Relaxed crystal structures

Cu2TeCl6 (R-3), relaxed in r2SCAN+rVV10:
{"group": "R-3", "cell": {"a": 6.414, "c": 17.804}, "sites": [["Cu", "6c", 0, 0, 0.2536], ["Te", "3a", 0, 0, 0], ["Cl", "18f", -0.0127, 0.324, 0.9165]]}

CsCuCl2 (R-3m), relaxed in r2SCAN+rVV10:
{"group": "R-3m", "cell": {"a": 6.244, "c": 10.935}, "sites": [["Cs", "3a", 0, 0, 0], ["Cu", "3b", 0, 0, 0.5], ["Cl", "6c", 0, 0, 0.3085]]}

LuCuCl4 (I41/a), relaxed in r2SCAN+rVV10:
{"group": "I4_1/a", "origin": 2, "cell": {"a": 6.253, "c": 12.879}, "sites": [["Cu", "4a", 0, 0.25, 0.125], ["Lu", "4b", 0, 0.25, 0.625], ["Cl", "16f", 0.1705, -0.0333, 0.2037]]}

CsCuCl2 (Pa-3), relaxed in r2SCAN+rVV10:
{"group": "Pa-3", "cell": {"a": 8.357}, "sites": [["Cs", "4b", 0.5, 0.5, 0.5], ["Cu", "4a", 0, 0, 0], ["Cl", "8c", 0.1445, 0.1445, 0.1445]]}

LaCuCl4 (I41/a), relaxed in r2SCAN+rVV10:
{"group": "I4_1/a", "origin": 2, "cell": {"a": 6.463, "c": 13.66}, "sites": [["Cu", "4a", 0, 0.25, 0.125], ["La", "4b", 0, 0.25, 0.625], ["Cl", "16f", 0.1605, -0.0192, 0.2059]]}

AcCuCl4 (I41/a), relaxed in r2SCAN+rVV10:
{"group": "I4_1/a", "origin": 2, "cell": {"a": 6.553, "c": 14.099}, "sites": [["Cu", "4a", 0, 0.25, 0.125], ["Ac", "4b", 0, 0.25, 0.625], ["Cl", "16f", 0.1559, -0.0146, 0.206]]}

AcCuCl4 (P-6), relaxed in r2SCAN+rVV10:
{"group": "P-6", "cell": {"a": 7.832, "c": 8.739}, "sites": [["Ac", "1d", "1/3", "2/3", 0.5], ["Ac", "2i", "2/3", "1/3", 0.2491], ["Cu", "3j", 0.555, 0.7555, 0], ["Cl", "3j", 0.3805, 0.2751, 0], ["Cl", "3k", 0.388, 0.3038, 0.5], ["Cl", "6l", 0.6042, 0.6913, 0.2431]]}

AcCuCl4 (P4/nbm), relaxed in r2SCAN+rVV10:
{"group": "P4/nbm", "origin": 2, "cell": {"a": 6.916, "c": 6.263}, "sites": [["Ac", "2a", 0.25, 0.25, 0], ["Cu", "2d", 0.75, 0.25, 0.5], ["Cl", "8m", 0.5733, 0.4267, 0.2513]]}
